Relaxed crystal structures

Ag2HgGeS4 (Pc), relaxed in r2SCANh:
{"group": "Pc", "cell": {"a": 6.652, "b": 6.913, "c": 10.407, "beta": 129.36}, "sites": [["Ag", "2a", 0, 0.1506, 0], ["Ag", "2a", 0.2297, 0.3176, 0.7543], ["Hg", "2a", 0.7223, 0.3117, 0.2392], ["Ge", "2a", 0.4916, 0.1822, 0.498], ["S", "2a", 0.1601, 0.1853, 0.4998], ["S", "2a", 0.3702, 0.3302, 0.2684], ["S", "2a", 0.6084, 0.1179, 0.9938], ["S", "2a", 0.8264, 0.3295, 0.7277]]}

Ag12PbHg6Ge5S24 (P1), relaxed in r2SCANh:
{"group": "P1", "cell": {"a": 20.028, "b": 9.638, "c": 10.465, "alpha": 63.93, "beta": 129.34, "gamma": 133.8}, "sites": [["Ag", "1a", 0.0502, 0.1506, 0], ["Ag", "1a", 0.3917, 0.1598, 0.0135], ["Ag", "1a", 0.7183, 0.1606, -0.0032], ["Ag", "1a", 0.2889, 0.8514, 0.5004], ["Ag", "1a", 0.6191, 0.8593, 0.5014], ["Ag", "1a", 0.9452, 0.8434, 0.4999], ["Ag", "1a", 0.1892, 0.3336, 0.7618], ["Ag", "1a", 0.5258, 0.3324, 0.7536], ["Ag", "1a", 0.8524, 0.3214, 0.759], ["Ag", "1a", 0.3119, 0.7007, 0.2507], ["Ag", "1a", 0.638, 0.6853, 0.252], ["Ag", "1a", 0.9694, 0.6798, 0.2533], ["Hg", "1a", 0.0141, 0.3234, 0.2419], ["Hg", "1a", 0.3512, 0.3239, 0.2329], ["Hg", "1a", 0.6818, 0.3173, 0.2403], ["Hg", "1a", 0.1353, 0.6792, 0.7436], ["Hg", "1a", 0.4811, 0.7017, 0.7495], ["Hg", "1a", 0.8101, 0.6993, 0.7452], ["Pb", "1a", 0.2281, 0.1861, 0.5009], ["Ge", "1a", 0.5627, 0.1908, 0.5028], ["Ge", "1a", 0.8913, 0.1838, 0.4982], ["Ge", "1a", 0.1065, 0.8228, 0.999], ["Ge", "1a", 0.4405, 0.8268, 0.9987], ["Ge", "1a", 0.7755, 0.8282, 1.0016], ["S", "1a", 0.1048, 0.1856, 0.5045], ["S", "1a", 0.4504, 0.1917, 0.4984], ["S", "1a", 0.7847, 0.1926, 0.5025], ["S", "1a", 0.3285, 0.8275, 0.9944], ["S", "1a", 0.6677, 0.8308, 1.0076], ["S", "1a", 0.9957, 0.8185, 1.004], ["S", "1a", 0.238, 0.3528, 0.2443], ["S", "1a", 0.5734, 0.3381, 0.2759], ["S", "1a", 0.8982, 0.3299, 0.2682], ["S", "1a", 0.0154, 0.6735, 0.7702], ["S", "1a", 0.3535, 0.6773, 0.7737], ["S", "1a", 0.687, 0.6845, 0.7713], ["S", "1a", 0.2441, 0.1211, 0.9916], ["S", "1a", 0.5787, 0.126, 0.9951], ["S", "1a", 0.9143, 0.1268, 0.9999], ["S", "1a", 0.1594, 0.8507, 0.4959], ["S", "1a", 0.5001, 0.8904, 0.4984], ["S", "1a", 0.8285, 0.8836, 0.4944], ["S", "1a", 0.0504, 0.3253, 0.7287], ["S", "1a", 0.4079, 0.352, 0.7574], ["S", "1a", 0.7229, 0.3389, 0.7302], ["S", "1a", 0.1691, 0.6746, 0.2258], ["S", "1a", 0.5044, 0.6829, 0.2295], ["S", "1a", 0.8348, 0.6754, 0.2282]]}

Ag12Hg6Ge5RuS24 (P1), relaxed in r2SCANh:
{"group": "P1", "cell": {"a": 19.933, "b": 9.587, "c": 10.411, "alpha": 63.89, "beta": 129.47, "gamma": 133.86}, "sites": [["Ag", "1a", 0.0502, 0.1506, 0], ["Ag", "1a", 0.3876, 0.1545, 0.0006], ["Ag", "1a", 0.7188, 0.1518, 0.0012], ["Ag", "1a", 0.2851, 0.8493, 0.5005], ["Ag", "1a", 0.6134, 0.8465, 0.4983], ["Ag", "1a", 0.9457, 0.8401, 0.5031], ["Ag", "1a", 0.1808, 0.3127, 0.7479], ["Ag", "1a", 0.519, 0.3175, 0.7578], ["Ag", "1a", 0.8485, 0.3103, 0.7594], ["Ag", "1a", 0.3028, 0.6767, 0.2456], ["Ag", "1a", 0.634, 0.6783, 0.2555], ["Ag", "1a", 0.9733, 0.6778, 0.2579], ["Hg", "1a", 0.0194, 0.3116, 0.2565], ["Hg", "1a", 0.3337, 0.3031, 0.2296], ["Hg", "1a", 0.6793, 0.3096, 0.2425], ["Hg", "1a", 0.1314, 0.6826, 0.7235], ["Hg", "1a", 0.4761, 0.6948, 0.7469], ["Hg", "1a", 0.8047, 0.6867, 0.7445], ["Ru", "1a", 0.2327, 0.1849, 0.5102], ["Ge", "1a", 0.5567, 0.181, 0.4983], ["Ge", "1a", 0.8909, 0.1778, 0.4996], ["Ge", "1a", 0.104, 0.8143, 0.9982], ["Ge", "1a", 0.4357, 0.8159, 0.998], ["Ge", "1a", 0.7728, 0.8184, 1.0025], ["S", "1a", 0.1134, 0.167, 0.5027], ["S", "1a", 0.4489, 0.1913, 0.4969], ["S", "1a", 0.7823, 0.1816, 0.5028], ["S", "1a", 0.3226, 0.8149, 0.9929], ["S", "1a", 0.6624, 0.8161, 1.0076], ["S", "1a", 0.9943, 0.8152, 1.0027], ["S", "1a", 0.2311, 0.325, 0.2726], ["S", "1a", 0.5683, 0.3296, 0.2706], ["S", "1a", 0.9016, 0.3275, 0.2715], ["S", "1a", 0.0131, 0.6629, 0.7708], ["S", "1a", 0.3472, 0.6688, 0.7684], ["S", "1a", 0.6814, 0.6721, 0.7705], ["S", "1a", 0.2427, 0.1146, 0.9921], ["S", "1a", 0.5763, 0.1157, 0.9962], ["S", "1a", 0.9118, 0.1186, 1.0013], ["S", "1a", 0.1662, 0.8864, 0.4912], ["S", "1a", 0.4944, 0.8801, 0.4936], ["S", "1a", 0.8282, 0.8768, 0.4952], ["S", "1a", 0.0526, 0.3248, 0.7291], ["S", "1a", 0.3927, 0.3369, 0.7351], ["S", "1a", 0.7185, 0.328, 0.7283], ["S", "1a", 0.1686, 0.6707, 0.2295], ["S", "1a", 0.4954, 0.6653, 0.2268], ["S", "1a", 0.8345, 0.6677, 0.2297]]}

Ag11Hg6InGe6S24 (P1), relaxed in r2SCANh:
{"group": "P1", "cell": {"a": 19.839, "b": 9.468, "c": 10.533, "alpha": 64.51, "beta": 128.38, "gamma": 133.71}, "sites": [["Ag", "1a", 0.0502, 0.1506, 0], ["In", "1a", 0.4411, 0.254, 0.0348], ["Ag", "1a", 0.7271, 0.1176, 0.0643], ["Ag", "1a", 0.2945, 0.8543, 0.516], ["Ag", "1a", 0.6334, 0.8583, 0.5305], ["Ag", "1a", 0.9541, 0.8439, 0.5121], ["Ag", "1a", 0.1967, 0.3147, 0.7727], ["Ag", "1a", 0.5298, 0.3189, 0.7752], ["Ag", "1a", 0.8533, 0.3175, 0.7757], ["Ag", "1a", 0.3151, 0.6877, 0.2654], ["Ag", "1a", 0.6492, 0.7108, 0.2717], ["Ag", "1a", 0.9801, 0.6813, 0.2718], ["Hg", "1a", 0.0219, 0.3103, 0.2605], ["Hg", "1a", 0.3532, 0.3067, 0.2573], ["Hg", "1a", 0.6872, 0.3003, 0.263], ["Hg", "1a", 0.1488, 0.7015, 0.7583], ["Hg", "1a", 0.4793, 0.6974, 0.7494], ["Hg", "1a", 0.8136, 0.6697, 0.7618], ["Ge", "1a", 0.2268, 0.1818, 0.4926], ["Ge", "1a", 0.5814, 0.1902, 0.5456], ["Ge", "1a", 0.907, 0.1846, 0.5307], ["Ge", "1a", 0.1099, 0.8136, 1.0171], ["Ge", "1a", 0.4432, 0.8198, 1.0177], ["Ge", "1a", 0.7787, 0.8145, 1.0173], ["S", "1a", 0.1227, 0.1829, 0.5143], ["S", "1a", 0.4618, 0.1935, 0.519], ["S", "1a", 0.7992, 0.1965, 0.5303], ["S", "1a", 0.3363, 0.8386, 1.0133], ["S", "1a", 0.6573, 0.7885, 1.0157], ["S", "1a", 0.9983, 0.8106, 1.02], ["S", "1a", 0.2319, 0.3236, 0.2635], ["S", "1a", 0.6431, 0.3953, 0.3794], ["S", "1a", 0.9119, 0.324, 0.3009], ["S", "1a", 0.0217, 0.6701, 0.7891], ["S", "1a", 0.359, 0.6774, 0.7916], ["S", "1a", 0.6934, 0.6736, 0.7909], ["S", "1a", 0.2505, 0.1143, 1.0135], ["S", "1a", 0.5852, 0.1231, 1.0175], ["S", "1a", 0.9158, 0.121, 1.0132], ["S", "1a", 0.1695, 0.876, 0.5076], ["S", "1a", 0.5063, 0.8863, 0.5091], ["S", "1a", 0.8391, 0.8774, 0.522], ["S", "1a", 0.068, 0.3377, 0.7478], ["S", "1a", 0.3894, 0.3423, 0.7011], ["S", "1a", 0.7265, 0.3031, 0.7905], ["S", "1a", 0.1748, 0.6715, 0.2441], ["S", "1a", 0.505, 0.6766, 0.2468], ["S", "1a", 0.8408, 0.6698, 0.243]]}

KAg11Hg6Ge6S24 (P1), no spin, relaxed in r2SCANh:
{"group": "P1", "cell": {"a": 19.881, "b": 9.475, "c": 10.544, "alpha": 64.45, "beta": 128.53, "gamma": 133.74}, "sites": [["Ag", "1a", 0.0502, 0.1506, 0], ["K", "1a", 0.4519, 0.2799, 0.035], ["Ag", "1a", 0.7265, 0.113, 0.0591], ["Ag", "1a", 0.2992, 0.86, 0.5196], ["Ag", "1a", 0.6319, 0.8467, 0.5243], ["Ag", "1a", 0.964, 0.8527, 0.5178], ["Ag", "1a", 0.2004, 0.3208, 0.7783], ["Ag", "1a", 0.5378, 0.32, 0.7808], ["Ag", "1a", 0.8607, 0.3263, 0.7787], ["Ag", "1a", 0.3192, 0.6889, 0.2704], ["Ag", "1a", 0.6648, 0.7366, 0.2839], ["Ag", "1a", 0.9892, 0.6848, 0.2815], ["Hg", "1a", 0.0282, 0.3166, 0.2678], ["Hg", "1a", 0.352, 0.3019, 0.2658], ["Hg", "1a", 0.7019, 0.3126, 0.2779], ["Hg", "1a", 0.159, 0.7115, 0.7694], ["Hg", "1a", 0.4837, 0.7147, 0.7447], ["Hg", "1a", 0.8194, 0.6753, 0.7688], ["Ge", "1a", 0.2355, 0.1921, 0.5006], ["Ge", "1a", 0.586, 0.198, 0.5417], ["Ge", "1a", 0.9127, 0.1895, 0.5346], ["Ge", "1a", 0.1155, 0.82, 1.0217], ["Ge", "1a", 0.4494, 0.8238, 1.0236], ["Ge", "1a", 0.7833, 0.8175, 1.0215], ["S", "1a", 0.1318, 0.1941, 0.5222], ["S", "1a", 0.4672, 0.1976, 0.5215], ["S", "1a", 0.8021, 0.1895, 0.5376], ["S", "1a", 0.3433, 0.8388, 1.0222], ["S", "1a", 0.6579, 0.7789, 1.0192], ["S", "1a", 1.0037, 0.8138, 1.0261], ["S", "1a", 0.2325, 0.3245, 0.2651], ["S", "1a", 0.6419, 0.3994, 0.3695], ["S", "1a", 0.9135, 0.3239, 0.3016], ["S", "1a", 0.0286, 0.6766, 0.794], ["S", "1a", 0.3647, 0.6828, 0.7955], ["S", "1a", 0.699, 0.678, 0.7949], ["S", "1a", 0.2533, 0.1208, 1.0185], ["S", "1a", 0.5919, 0.1286, 1.0267], ["S", "1a", 0.9191, 0.1254, 1.0184], ["S", "1a", 0.1774, 0.8854, 0.5165], ["S", "1a", 0.5132, 0.895, 0.5082], ["S", "1a", 0.8499, 0.8846, 0.5317], ["S", "1a", 0.0728, 0.3449, 0.7521], ["S", "1a", 0.4025, 0.3671, 0.6926], ["S", "1a", 0.7307, 0.308, 0.7877], ["S", "1a", 0.1802, 0.6767, 0.2486], ["S", "1a", 0.5085, 0.6716, 0.2463], ["S", "1a", 0.8494, 0.678, 0.2481]]}

Ag12Hg5PdGe6S24 (P1), relaxed in r2SCANh:
{"group": "P1", "cell": {"a": 19.711, "b": 9.638, "c": 10.446, "alpha": 63.65, "beta": 130.3, "gamma": 133.71}, "sites": [["Ag", "1a", 0.0502, 0.1506, 0], ["Ag", "1a", 0.3724, 0.1721, -0.0429], ["Ag", "1a", 0.6947, 0.1566, -0.0391], ["Ag", "1a", 0.2562, 0.8649, 0.4478], ["Ag", "1a", 0.578, 0.8444, 0.4282], ["Ag", "1a", 0.92, 0.844, 0.4501], ["Ag", "1a", 0.1756, 0.3101, 0.7571], ["Ag", "1a", 0.4873, 0.3148, 0.7002], ["Ag", "1a", 0.8163, 0.3082, 0.7218], ["Ag", "1a", 0.272, 0.678, 0.1989], ["Ag", "1a", 0.6015, 0.6921, 0.196], ["Ag", "1a", 0.9484, 0.6903, 0.2049], ["Hg", "1a", -0.0239, 0.2918, 0.1984], ["Pd", "1a", 0.2618, 0.2222, 0.1762], ["Hg", "1a", 0.6507, 0.3041, 0.1939], ["Hg", "1a", 0.1035, 0.6643, 0.6981], ["Hg", "1a", 0.4414, 0.7044, 0.6899], ["Hg", "1a", 0.7676, 0.6875, 0.6788], ["Ge", "1a", 0.1995, 0.1814, 0.4724], ["Ge", "1a", 0.521, 0.1875, 0.4369], ["Ge", "1a", 0.8661, 0.1811, 0.4625], ["Ge", "1a", 0.0747, 0.8031, 0.958], ["Ge", "1a", 0.4084, 0.8178, 0.9547], ["Ge", "1a", 0.7436, 0.8182, 0.9519], ["S", "1a", 0.0911, 0.1874, 0.4765], ["S", "1a", 0.4074, 0.2082, 0.4198], ["S", "1a", 0.756, 0.1847, 0.4658], ["S", "1a", 0.2991, 0.8291, 0.9536], ["S", "1a", 0.6348, 0.8257, 0.9547], ["S", "1a", 0.963, 0.816, 0.9483], ["S", "1a", 0.2253, 0.3419, 0.2568], ["S", "1a", 0.5499, 0.3508, 0.2276], ["S", "1a", 0.8775, 0.3368, 0.2355], ["S", "1a", -0.0191, 0.6611, 0.7238], ["S", "1a", 0.3131, 0.6733, 0.7177], ["S", "1a", 0.6488, 0.6769, 0.7157], ["S", "1a", 0.2275, 0.0988, 0.9833], ["S", "1a", 0.5466, 0.1189, 0.9442], ["S", "1a", 0.8896, 0.1161, 0.9574], ["S", "1a", 0.1375, 0.8859, 0.4622], ["S", "1a", 0.468, 0.8942, 0.4444], ["S", "1a", 0.8019, 0.886, 0.4444], ["S", "1a", 0.0296, 0.3202, 0.6992], ["S", "1a", 0.3675, 0.348, 0.6919], ["S", "1a", 0.6813, 0.3302, 0.6792], ["S", "1a", 0.134, 0.6533, 0.1907], ["S", "1a", 0.4555, 0.6501, 0.1722], ["S", "1a", 0.8051, 0.6671, 0.1816]]}

Ag11Hg6Ge6SbS24 (P1), relaxed in r2SCANh:
{"group": "P1", "cell": {"a": 19.744, "b": 9.716, "c": 10.506, "alpha": 62.97, "beta": 130.92, "gamma": 132.5}, "sites": [["Ag", "1a", 0.0502, 0.1506, 0], ["Ag", "1a", 0.3725, 0.0914, 0.0159], ["Ag", "1a", 0.7135, 0.1597, -0.0155], ["Ag", "1a", 0.2648, 0.7938, 0.4949], ["Ag", "1a", 0.615, 0.8778, 0.4536], ["Ag", "1a", 0.9587, 0.8987, 0.5042], ["Ag", "1a", 0.1519, 0.266, 0.7511], ["Sb", "1a", 0.5444, 0.3298, 0.8181], ["Ag", "1a", 0.8303, 0.3188, 0.6999], ["Ag", "1a", 0.313, 0.6761, 0.2691], ["Ag", "1a", 0.6327, 0.6578, 0.25], ["Ag", "1a", 0.9708, 0.6763, 0.2462], ["Hg", "1a", 0.0074, 0.305, 0.2309], ["Hg", "1a", 0.3418, 0.2885, 0.2415], ["Hg", "1a", 0.6726, 0.4081, 0.1529], ["Hg", "1a", 0.1178, 0.6787, 0.721], ["Hg", "1a", 0.4786, 0.728, 0.7491], ["Hg", "1a", 0.7964, 0.6854, 0.7254], ["Ge", "1a", 0.2279, 0.1699, 0.501], ["Ge", "1a", 0.548, 0.1704, 0.49], ["Ge", "1a", 0.8767, 0.1898, 0.4751], ["Ge", "1a", 0.0974, 0.8089, 0.9925], ["Ge", "1a", 0.414, 0.761, 0.9863], ["Ge", "1a", 0.7842, 0.8577, 0.9952], ["S", "1a", 0.1279, 0.2014, 0.5052], ["S", "1a", 0.4247, 0.1237, 0.496], ["S", "1a", 0.761, 0.2141, 0.4363], ["S", "1a", 0.3056, 0.7674, 0.9907], ["S", "1a", 0.6674, 0.8323, 1.0079], ["S", "1a", 0.9887, 0.8221, 0.9902], ["S", "1a", 0.2356, 0.3246, 0.2732], ["S", "1a", 0.5527, 0.3122, 0.2607], ["S", "1a", 0.8964, 0.3352, 0.2536], ["S", "1a", 0.0011, 0.6731, 0.7541], ["S", "1a", 0.3265, 0.6072, 0.7662], ["S", "1a", 0.6895, 0.7169, 0.7608], ["S", "1a", 0.2359, 0.0958, 0.9937], ["S", "1a", 0.5536, 0.0396, 0.9954], ["S", "1a", 0.909, 0.1499, 0.9717], ["S", "1a", 0.1654, 0.8769, 0.4977], ["S", "1a", 0.5052, 0.8848, 0.5049], ["S", "1a", 0.8218, 0.897, 0.481], ["S", "1a", 0.0366, 0.3272, 0.712], ["S", "1a", 0.3887, 0.3098, 0.7503], ["S", "1a", 0.7124, 0.336, 0.7166], ["S", "1a", 0.1601, 0.6523, 0.2193], ["S", "1a", 0.489, 0.6337, 0.2319], ["S", "1a", 0.8614, 0.7339, 0.239]]}

Ag12Hg6PdGe5S24 (P1), relaxed in r2SCANh:
{"group": "P1", "cell": {"a": 19.759, "b": 9.476, "c": 10.473, "alpha": 63.97, "beta": 128.84, "gamma": 133.9}, "sites": [["Ag", "1a", 0.0502, 0.1506, 0], ["Ag", "1a", 0.4009, 0.1316, 0.0815], ["Ag", "1a", 0.7316, 0.1659, 0.0434], ["Ag", "1a", 0.2947, 0.8356, 0.5413], ["Ag", "1a", 0.6293, 0.8498, 0.549], ["Ag", "1a", 0.9799, 0.8872, 0.5445], ["Ag", "1a", 0.1917, 0.3114, 0.7918], ["Ag", "1a", 0.5102, 0.3158, 0.7664], ["Ag", "1a", 0.8643, 0.3325, 0.7831], ["Ag", "1a", 0.3254, 0.6564, 0.3278], ["Ag", "1a", 0.6576, 0.6826, 0.3042], ["Ag", "1a", 1.0047, 0.6983, 0.3207], ["Hg", "1a", 0.03, 0.3059, 0.2865], ["Hg", "1a", 0.3575, 0.3362, 0.2753], ["Hg", "1a", 0.7021, 0.3294, 0.2795], ["Hg", "1a", 0.1685, 0.7385, 0.7822], ["Hg", "1a", 0.4878, 0.6678, 0.8095], ["Hg", "1a", 0.8205, 0.6997, 0.7825], ["Pd", "1a", 0.2722, 0.241, 0.545], ["Ge", "1a", 0.5738, 0.1841, 0.5488], ["Ge", "1a", 0.9082, 0.193, 0.5342], ["Ge", "1a", 0.1203, 0.826, 1.0418], ["Ge", "1a", 0.4542, 0.8279, 1.0448], ["Ge", "1a", 0.7882, 0.8277, 1.0421], ["S", "1a", 0.1482, 0.2163, 0.5463], ["S", "1a", 0.4576, 0.1892, 0.5322], ["S", "1a", 0.7948, 0.1858, 0.5378], ["S", "1a", 0.337, 0.7969, 1.0587], ["S", "1a", 0.6807, 0.8304, 1.0531], ["S", "1a", 1.0048, 0.8126, 1.0453], ["S", "1a", 0.2226, 0.312, 0.2728], ["S", "1a", 0.5872, 0.329, 0.3243], ["S", "1a", 0.9172, 0.3391, 0.3058], ["S", "1a", 0.0344, 0.6857, 0.8122], ["S", "1a", 0.364, 0.6773, 0.8188], ["S", "1a", 0.6948, 0.6702, 0.8175], ["S", "1a", 0.2593, 0.1307, 1.0384], ["S", "1a", 0.5876, 0.1358, 1.0285], ["S", "1a", 0.9232, 0.1318, 1.0279], ["S", "1a", 0.1941, 0.9152, 0.5411], ["S", "1a", 0.5108, 0.875, 0.5564], ["S", "1a", 0.8502, 0.8888, 0.5396], ["S", "1a", 0.0692, 0.3538, 0.7528], ["S", "1a", 0.4043, 0.3119, 0.8166], ["S", "1a", 0.7342, 0.3346, 0.7729], ["S", "1a", 0.1825, 0.6768, 0.2681], ["S", "1a", 0.5213, 0.6854, 0.2735], ["S", "1a", 0.8575, 0.6897, 0.2739]]}

Ag12Hg6SnGe6S23 (P1), relaxed in r2SCANh:
{"group": "P1", "cell": {"a": 20.08, "b": 9.635, "c": 10.446, "alpha": 64.05, "beta": 131, "gamma": 133.07}, "sites": [["Ag", "1a", 0.0502, 0.1506, 0], ["Ag", "1a", 0.3892, 0.1398, 0.0096], ["Ag", "1a", 0.721, 0.1456, 0.0091], ["Ag", "1a", 0.2879, 0.8424, 0.5121], ["Ag", "1a", 0.5879, 0.7899, 0.512], ["Ag", "1a", 0.9975, 0.9238, 0.5477], ["Ag", "1a", 0.1884, 0.317, 0.7676], ["Ag", "1a", 0.5506, 0.2993, 0.828], ["Ag", "1a", 0.8531, 0.3882, 0.7171], ["Ag", "1a", 0.3059, 0.6679, 0.2552], ["Ag", "1a", 0.6438, 0.6333, 0.2763], ["Ag", "1a", 0.9716, 0.6492, 0.2353], ["Hg", "1a", 0.0204, 0.3139, 0.208], ["Hg", "1a", 0.3471, 0.2829, 0.2626], ["Hg", "1a", 0.8156, 0.5079, 0.3501], ["Hg", "1a", 0.1498, 0.668, 0.7333], ["Hg", "1a", 0.4791, 0.6631, 0.7773], ["Hg", "1a", 0.8026, 0.6914, 0.7228], ["Ge", "1a", 0.239, 0.186, 0.5127], ["Ge", "1a", 0.5558, 0.1658, 0.512], ["Ge", "1a", 0.883, 0.1715, 0.4785], ["Ge", "1a", 0.1119, 0.8228, 0.9989], ["Ge", "1a", 0.4493, 0.7979, 1.0329], ["Ge", "1a", 0.7841, 0.8512, 0.9863], ["S", "1a", 0.1443, 0.2385, 0.5039], ["S", "1a", 0.4571, 0.1752, 0.5372], ["Sn", "1a", 0.7142, 0.1348, 0.413], ["S", "1a", 0.3361, 0.8067, 1.0156], ["S", "1a", 0.6776, 0.8164, 1.0255], ["S", "1a", 1.001, 0.826, 0.9934], ["S", "1a", 0.2397, 0.3212, 0.2767], ["S", "1a", 0.5684, 0.2906, 0.2914], ["S", "1a", 0.9159, 0.3207, 0.2699], ["S", "1a", 0.0327, 0.6864, 0.7677], ["S", "1a", 0.3589, 0.6685, 0.7903], ["S", "1a", 0.6854, 0.6542, 0.7821], ["S", "1a", 0.2513, 0.1166, 1.0033], ["S", "1a", 0.6032, 0.0956, 1.0806], ["S", "1a", 0.898, 0.146, 0.9316], ["S", "1a", 0.1682, 0.8843, 0.4955], ["S", "1a", 0.4908, 0.8612, 0.5216], ["S", "1a", 0.8424, 0.8796, 0.4965], ["S", "1a", 0.0503, 0.3172, 0.7265], ["S", "1a", 0.4036, 0.3212, 0.7503], ["S", "1a", 0.7213, 0.3269, 0.7443], ["S", "1a", 0.1744, 0.6744, 0.2313], ["S", "1a", 0.5058, 0.6338, 0.2512], ["S", "1a", 0.9082, 0.8153, 0.2307]]}

Ag16Hg7PdGe8S32 (P1), relaxed in r2SCANh:
{"group": "P1", "cell": {"a": 13.18, "b": 13.887, "c": 10.433, "alpha": 89.77, "beta": 130.04, "gamma": 90.7}, "sites": [["Ag", "1a", 0.0405, 0.0753, 0.044], ["Ag", "1a", 0.5047, 0.0812, 0.0005], ["Ag", "1a", -0.0095, 0.5764, -0.011], ["Ag", "1a", 0.4935, 0.5684, -0.0102], ["Ag", "1a", -0.0119, 0.4193, 0.4809], ["Ag", "1a", 0.4834, 0.411, 0.4639], ["Ag", "1a", -0.0127, 0.925, 0.4849], ["Ag", "1a", 0.4891, 0.9316, 0.4901], ["Ag", "1a", 0.1166, 0.1485, 0.7845], ["Ag", "1a", 0.6198, 0.1471, 0.7494], ["Ag", "1a", 0.1092, 0.6601, 0.7443], ["Ag", "1a", 0.6098, 0.6614, 0.7398], ["Ag", "1a", 0.1112, 0.3462, 0.242], ["Ag", "1a", 0.5934, 0.3435, 0.2482], ["Ag", "1a", 0.1081, 0.8378, 0.2359], ["Ag", "1a", 0.6013, 0.8346, 0.2318], ["Pd", "1a", 0.3166, 0.115, 0.2133], ["Hg", "1a", 0.8587, 0.1531, 0.2352], ["Hg", "1a", 0.3522, 0.6457, 0.226], ["Hg", "1a", 0.8518, 0.65, 0.2266], ["Hg", "1a", 0.347, 0.3417, 0.7327], ["Hg", "1a", 0.8469, 0.338, 0.7231], ["Hg", "1a", 0.3592, 0.8384, 0.7323], ["Hg", "1a", 0.8475, 0.8425, 0.7155], ["Ge", "1a", 0.2441, 0.0892, 0.5095], ["Ge", "1a", 0.7255, 0.0909, 0.4788], ["Ge", "1a", 0.24, 0.5888, 0.492], ["Ge", "1a", 0.7375, 0.5881, 0.4893], ["Ge", "1a", 0.2343, 0.4039, 0.9853], ["Ge", "1a", 0.7343, 0.4043, 0.9832], ["Ge", "1a", 0.2456, 0.9033, -0.0049], ["Ge", "1a", 0.7453, 0.9081, 0.9927], ["S", "1a", 0.0777, 0.0948, 0.5123], ["S", "1a", 0.544, 0.1022, 0.4586], ["S", "1a", 0.0722, 0.5889, 0.4926], ["S", "1a", 0.5712, 0.5835, 0.4923], ["S", "1a", 0.0645, 0.4096, 0.9827], ["S", "1a", 0.5732, 0.4018, 0.9966], ["S", "1a", 0.0712, 0.9087, 0.9844], ["S", "1a", 0.5769, 0.9127, 0.9922], ["S", "1a", 0.2036, 0.1734, 0.2969], ["S", "1a", 0.6843, 0.1724, 0.2667], ["S", "1a", 0.18, 0.6633, 0.2632], ["S", "1a", 0.6772, 0.6622, 0.26], ["S", "1a", 0.166, 0.3278, 0.7521], ["S", "1a", 0.6683, 0.3304, 0.7515], ["S", "1a", 0.1784, 0.8359, 0.7594], ["S", "1a", 0.6755, 0.8377, 0.7562], ["S", "1a", 0.3189, 0.0534, 0.0131], ["S", "1a", 0.8164, 0.0565, 0.997], ["S", "1a", 0.2944, 0.5541, 0.9794], ["S", "1a", 0.793, 0.5553, 0.9809], ["S", "1a", 0.3033, 0.4412, 0.4952], ["S", "1a", 0.7962, 0.4399, 0.4845], ["S", "1a", 0.2925, 0.9407, 0.4879], ["S", "1a", 0.7862, 0.9428, 0.4739], ["S", "1a", 0.4183, 0.1652, 0.7324], ["S", "1a", 0.8943, 0.158, 0.7235], ["S", "1a", 0.4108, 0.6633, 0.7251], ["S", "1a", 0.9061, 0.666, 0.7196], ["S", "1a", 0.3862, 0.3174, 0.2012], ["S", "1a", 0.9076, 0.332, 0.2137], ["S", "1a", 0.4079, 0.8278, 0.2266], ["S", "1a", 0.9096, 0.831, 0.2219]]}
